Relaxed structures from a DFT study of amorphous ZrSi2; melt-quenched

They can include metastable forms, forms that only their symmetry keeps from distorting, and reference structures, such as a clean host or a free molecule. Many lattices were held, and may come from another functional. Learned potentials proposed many of the starting structures, and made any amorphous part.

A cell of the glass (94 Si and 47 Zr atoms), relaxed in PBEsol with its volume free:
141
Lattice="13.3503 0 0 0 13.3503 0 0 0 13.3503" pbc="T T T"
Si 10.295 7.34 0.037
Si 10.479 4.82 0.079
Zr 2.138 1.67 0.29
Zr 4.013 4.655 0.433
Si 12.694 6.045 0.538
Si 0.459 10.724 0.513
Si 8.095 4.407 0.591
Si 4.988 2.023 0.658
Zr 11.311 12.165 0.696
Si 9.523 9.699 0.858
Si 7.983 7.634 1.054
Si 8.684 12.987 1.119
Zr 5.839 9.329 1.206
Si 5.521 12.261 1.196
Si 0.501 13.066 1.33
Zr 12.666 3.393 1.401
Si 3.761 7.356 1.374
Zr 2.885 11.585 1.37
Zr 9.676 2.258 1.457
Zr 12.324 8.652 1.526
Si 5.87 6.161 1.691
Si 2.023 3.73 2.167
Zr 9.605 5.943 2.443
Si 3.881 0.558 2.507
Si 11.952 0.945 2.452
Si 5.131 3.56 2.545
Si 1.334 7.066 2.539
Zr 6.659 0.91 2.637
Si 1.252 9.618 2.589
Si 7.377 11.464 2.611
Si 7.604 3.635 2.827
Si 3.595 9.322 2.794
Si 10.692 10.391 2.853
Si 12.278 6.366 3.056
Zr 1.27 1.369 3.525
Zr 8.133 9.048 3.455
Zr 9.77 12.802 3.641
Si 11.314 4.207 3.681
Si 7.113 6.116 3.721
Si 10.675 8.108 3.669
Zr 13.103 11.677 3.655
Si 5.52 8.329 3.906
Si 8.985 1.978 4.061
Zr 5.058 11.229 4.064
Si 2.457 12.321 4.052
Zr 0.769 4.85 4.366
Si 3.18 3.066 4.467
Zr 13.25 8.464 4.705
Si 12.208 0.778 4.768
Si 5.219 0.578 4.88
Si 3.753 5.395 4.854
Zr 5.78 3.473 5.058
Zr 8.841 4.395 5.116
Zr 2.978 7.927 5.065
Si 7.821 11.306 5.133
Si 1.724 10.381 5.247
Si 7.805 0.345 5.398
Zr 10.246 10 5.598
Si 2.907 0.839 5.654
Zr 11.208 6.433 5.734
Si 0.181 2.495 5.93
Si 11.407 3.842 6.037
Si 11.18 12.417 5.999
Zr 5.88 6.681 6.098
Si 5.447 9.535 6.136
Si 12.862 10.69 6.238
Si 7.789 8.863 6.324
Si 8.613 6.64 6.435
Zr 10.243 1.548 6.504
Si 0.662 6.668 6.6
Si 3.237 11.745 6.593
Si 1.947 4.425 6.677
Zr 0.599 13.183 6.774
Si 3.81 2.82 6.926
Zr 5.996 12.116 6.992
Si 5.791 1.471 7.061
Si 7.62 3.057 7.096
Si 11.983 8.623 7.201
Si 3.375 6.252 7.291
Si 5.448 4.379 7.727
Si 4.024 8.571 7.744
Si 8.515 11.041 7.672
Zr 1.337 9.146 7.798
Si 8.195 0.221 7.856
Zr 12.982 4.418 8.078
Zr 9.516 4.68 8.34
Zr 3.489 0.566 8.378
Si 11.338 6.602 8.445
Zr 9.496 8.464 8.356
Si 1.177 2.024 8.456
Si 7.493 6.813 8.534
Si 13.162 11.188 8.727
Zr 10.748 12.604 8.729
Si 12.174 1.61 8.845
Zr 6.453 9.506 8.909
Si 2.233 11.507 9.038
Si 9.53 2.025 9.058
Zr 2.889 4.079 9.116
Si 0.222 6.991 9.075
Si 4.693 11.538 9.312
Zr 5.053 6.524 9.369
Zr 6.681 2.159 9.522
Si 7.126 4.838 9.888
Zr 11.947 9.102 9.909
Si 2.498 6.83 10.023
Si 11.218 3.442 10.089
Si 9.556 10.597 10.065
Zr 0.502 13.29 10.245
Zr 3.473 9.272 10.313
Si 8.637 0.249 10.396
Si 5.045 0.177 10.59
Si 8.855 6.335 10.729
Si 0.9 5.384 10.795
Si 7.462 11.476 10.829
Si 2.761 1.23 10.905
Si 1.013 9.024 10.925
Si 4.781 4.49 11.026
Zr 11.513 5.932 11.05
Zr 0.248 2.875 11.117
Si 11.271 12.744 11.395
Zr 8.841 3.483 11.522
Si 5.798 8.477 11.476
Si 13.16 11.079 11.572
Si 2.808 3.44 11.726
Si 2.294 11.451 11.674
Zr 8.453 8.843 11.82
Si 4.113 6.843 12.001
Zr 5.14 11.122 12.054
Si 6.241 3.192 12.286
Si 12.5 8.084 12.312
Si 10.977 10.132 12.269
Zr 6.664 6.071 12.417
Zr 6.928 0.529 12.546
Si 9.717 0.833 12.526
Si 11.281 2.75 12.46
Si 3.973 0.038 12.786
Si 12.907 0.861 12.815
Zr 1.658 7.219 12.964
Si 3.386 9.31 13.156
Si 1.265 4.514 13.295
Si 7.624 11.144 13.314

A cell of the glass (94 Si and 47 Zr atoms), relaxed in PBEsol with its volume free:
141
Lattice="13.3646 0 0 0 13.3646 0 0 0 13.3646" pbc="T T T"
Si 4.919 11.726 0.035
Si 3.201 5.305 0.068
Si 2.604 2.742 0.286
Si 3.721 7.776 0.269
Si 7.548 8.142 0.441
Zr 5.147 3.579 0.543
Zr 13.284 2.663 0.557
Si 8.414 12.823 0.579
Si 5.425 9.377 0.746
Si 9.844 7.51 0.856
Zr 12.154 9.157 0.931
Si 1.782 0.514 1.012
Si 7.802 4.011 1.118
Zr 1.216 6.9 1.104
Zr 10.464 1.044 1.332
Si 5.689 6.528 1.276
Si 11.623 11.77 1.424
Si 3.188 10.529 1.509
Si 9.785 5.223 1.598
Si 6.586 11.951 1.697
Si 12.479 5.191 1.797
Si 12.965 0.357 1.931
Zr 9.059 10.231 1.882
Zr 7.079 1.455 2.012
Si 1.338 4.397 1.986
Si 1.196 9.109 2.475
Zr 4.149 13.222 2.457
Zr 3.712 5.22 2.808
Zr 4.085 8.352 2.88
Zr 1.094 11.833 2.895
Si 4.669 2.514 2.973
Si 6.352 4.856 2.999
Zr 7.831 7.26 3.001
Si 6.536 9.727 3.048
Si 10.53 8.354 3.094
Zr 1.938 2.115 3.175
Si 12.312 2.279 3.182
Si 10.193 12.338 3.301
Si 12.636 9.84 3.679
Si 9.135 1.283 3.783
Zr 8.738 3.987 3.808
Si 11.297 4.519 3.768
Si 3.705 10.948 3.823
Si 1.922 7.006 3.854
Zr 12.636 7.012 3.934
Zr 7.541 12.129 4.209
Si 1.546 4.676 4.543
Si 9.92 6.422 4.497
Si 0.105 0.613 4.59
Si 5.542 6.602 4.562
Si 10.206 10.233 4.579
Si 6.405 3.044 4.735
Si 5.663 0.66 4.809
Si 3.679 3.607 4.989
Si 8.035 9.295 4.995
Zr 1.702 9.501 5.111
Si 3.27 0.761 5.249
Zr 5.314 9.523 5.504
Si 10.077 13.237 5.458
Zr 12.305 11.635 5.613
Si 12.733 4.551 5.654
Zr 11.196 2.329 5.773
Si 3.411 7.488 5.827
Si 3.375 11.738 6.035
Si 12.522 8.883 6.267
Zr 7.913 1.363 6.387
Zr 1.394 2.675 6.365
Si 9.26 4.314 6.425
Zr 7.777 6.813 6.371
Si 5.449 5.223 6.549
Si 6.239 11.97 6.506
Zr 0.759 6.631 6.575
Si 11.042 7.001 6.583
Si 8.635 11.871 6.653
Zr 4.983 2.54 7.028
Si 1.25 11.345 7.123
Si 13.293 0.43 7.157
Zr 9.862 9.576 7.285
Si 5.26 7.644 7.509
Si 7.234 4.028 7.731
Si 1.997 9.025 7.66
Si 7.084 9.605 7.716
Zr 3.209 5.698 8.049
Zr 10.8 12.928 8.05
Zr 2.763 0.176 8.051
Zr 11.526 4.654 8.081
Si 9.51 2.582 8.152
Si 12.459 10.658 8.249
Si 5.679 0.164 8.25
Zr 4.549 10.797 8.304
Si 2.967 3.044 8.54
Si 9.263 7.294 8.631
Si 11.762 1.99 8.74
Si 0.911 4.429 8.722
Si 0.902 1.944 9.088
Zr 11.924 8.055 9.117
Si 6.852 6.787 9.192
Si 1.189 7.277 9.161
Si 3.656 8.329 9.243
Zr 7.957 12.01 9.188
Si 0.493 12.575 9.531
Si 10.486 10.788 9.699
Zr 7.195 1.971 9.751
Si 4.477 1.831 9.861
Si 8.541 9.349 9.923
Si 4.766 5.598 10.123
Si 6.238 10.069 10.077
Si 9.639 0.707 10.209
Si 7.448 4.68 10.209
Si 10.482 5.918 10.181
Zr 1.03 9.827 10.202
Si 2.791 11.848 10.194
Si 12.9 5.872 10.36
Zr 9.81 3.461 10.74
Zr 12.873 3.276 10.916
Zr 5.183 12.779 10.909
Zr 2.752 3.936 11.088
Zr 2.211 1.051 11.29
Si 5.555 3.614 11.27
Zr 2.71 6.996 11.343
Si 5.677 7.518 11.295
Zr 8.459 7.108 11.435
Si 11.751 9.643 11.397
Zr 4.111 9.741 11.561
Si 7.83 13.076 11.594
Si 13.096 0.066 11.697
Si 11.114 1.353 12.035
Si 13.349 7.779 11.984
Zr 10.39 12.09 12.195
Si 6.386 1.48 12.468
Si 0.791 5.091 12.502
Zr 7.278 10.507 12.474
Si 13.077 11.166 12.573
Si 6.762 5.461 12.721
Si 9.708 9.343 12.655
Zr 11.517 5.905 12.794
Zr 2.247 11.853 12.838
Si 1.686 9.191 12.925
Si 8.627 2.297 13.022
Si 4.206 0.728 13.202
Si 10.765 3.431 13.327

A cell of the glass (94 Si and 47 Zr atoms), relaxed in PBEsol with its volume free:
141
Lattice="13.3467 0 0 0 13.3467 0 0 0 13.3467" pbc="T T T"
Si 3.344 1.605 0.288
Si 8.505 1.653 0.353
Zr 1.03 2.822 0.386
Si 1.941 5.439 0.414
Zr 1.736 10.733 0.389
Zr 12.183 12.6 0.567
Si 11.887 2.065 0.726
Zr 4.424 4.16 0.677
Si 12.301 4.559 0.696
Zr 8.26 9.088 0.651
Si 6.782 5.384 1.321
Si 6.67 13.276 1.256
Zr 9.517 4.061 1.437
Si 10.998 6.447 1.52
Zr 3.311 7.727 1.562
Zr 9.06 12.145 1.551
Si 6.849 2.915 1.682
Si 6.095 7.822 1.753
Si 4.451 10.294 1.803
Zr 11.465 9.407 2.044
Si 10.155 1.221 2.131
Si 0.803 8.78 2.13
Si 3.24 12.396 2.096
Si 0.831 12.259 2.449
Zr 4.812 1.211 2.545
Si 2.07 1.563 2.482
Si 6.763 11.09 2.5
Zr 0.159 6.124 2.645
Si 2.863 5.331 2.689
Zr 8.538 6.912 2.928
Si 11.637 12.067 3.037
Si 0.94 3.625 3.187
Si 8.636 9.712 3.21
Zr 12.797 1.21 3.296
Si 11.716 3.731 3.287
Si 7.563 4.333 3.45
Zr 5.278 5.902 3.707
Zr 2.486 10.289 3.718
Si 11.306 7.319 3.849
Si 9.058 0.671 4.149
Zr 5.726 9.21 4.127
Si 6.702 0.557 4.18
Zr 3.411 3.209 4.183
Si 4.858 11.978 4.304
Si 9.695 4.589 4.39
Si 0.995 7.992 4.417
Si 3.382 7.761 4.529
Si 10.151 11.104 4.524
Zr 2.385 -0.001 4.592
Si 5.957 2.858 4.614
Si 0.015 11.818 4.754
Si 12.349 5.325 5.117
Si 11.149 0.073 5.202
Zr 7.591 11.649 5.232
Si 1.101 2.388 5.304
Zr 1.909 5.549 5.29
Si 7.022 7.113 5.333
Si 8.38 9.053 5.533
Si 11.135 9.145 5.459
Si 11.873 2.564 5.636
Si 9.296 2.486 5.757
Si 4.286 1.374 5.912
Zr 9.81 6.805 5.974
Si 0.11 9.565 5.995
Si 3.797 9.708 5.997
Si 4.635 4.725 6.096
Zr 7.426 4.567 6.204
Si 1.937 11.167 6.341
Si 5.149 12.46 6.634
Zr 0.091 0.345 6.775
Zr 6.799 1.528 6.892
Si 6.052 9.971 6.903
Si 8.941 0.009 7.027
Si 2.897 3.343 7.015
Si 0.618 7.323 7.004
Zr 4.632 7.342 6.951
Zr 10.931 11.622 7.15
Si 2.785 13.19 7.387
Zr 0.23 3.876 7.489
Si 11.862 6.014 7.469
Si 9.77 4.553 7.675
Si 7.05 6.772 7.778
Si 2.622 5.741 8.014
Zr 10.703 1.952 8.18
Zr 11.725 8.757 8.161
Si 9.026 7.933 8.332
Si 0.163 11.083 8.296
Si 4.118 1.691 8.385
Zr 3.752 10.732 8.548
Zr 6.888 12.088 8.6
Si 7.761 3.339 8.69
Zr 5.064 4.209 8.721
Si 2.268 8.075 8.679
Si 9.177 10.255 8.701
Si 0.205 1.756 9.097
Si 12.217 13.091 9.101
Si 9.481 12.846 9.322
Zr 6.637 8.96 9.442
Si 10.629 6.535 9.52
Si 6.339 1.451 9.554
Si 2.1 3.963 9.607
Zr 0.1 6.223 9.64
Si 5.323 6.616 9.729
Zr 1.903 13.045 9.944
Si 12.257 3.693 10.034
Zr 7.952 5.71 10.038
Si 9.787 3.773 10.061
Si 4.632 13.044 10.149
Si 4.058 8.573 10.326
Zr 0.906 9.575 10.521
Zr 11.234 11.044 10.52
Si 9.424 1.484 10.718
Si 11.984 8.191 10.888
Si 8.324 11.027 10.93
Si 5.727 11.058 10.89
Zr 9.334 8.546 11.017
Zr 4.029 2.346 11.074
Si 1.413 2.056 11.2
Zr 2.914 6.161 11.169
Si 3.175 10.826 11.332
Si 5.491 4.711 11.377
Zr 12.214 1.104 11.462
Si 0.168 11.923 11.614
Zr 7.289 0.121 11.73
Zr 10.942 5.535 11.921
Si 6.99 7.502 11.87
Si 0.35 4.847 11.957
Si 9.982 12.896 12.214
Si 10.322 2.943 12.437
Si 2.584 8.547 12.384
Si 1.477 0.146 12.839
Zr 5.163 9.216 12.795
Si 12.616 10.02 12.807
Si 5.123 6.51 13.044
Si 10.232 10.558 12.998
Zr 4.405 12.559 13.002
Zr 0.17 7.459 13.121
Si 5.705 1.811 13.164
Si 8.685 6.393 13.218
Si 10.769 8.061 13.158
Si 6.95 11.228 13.175
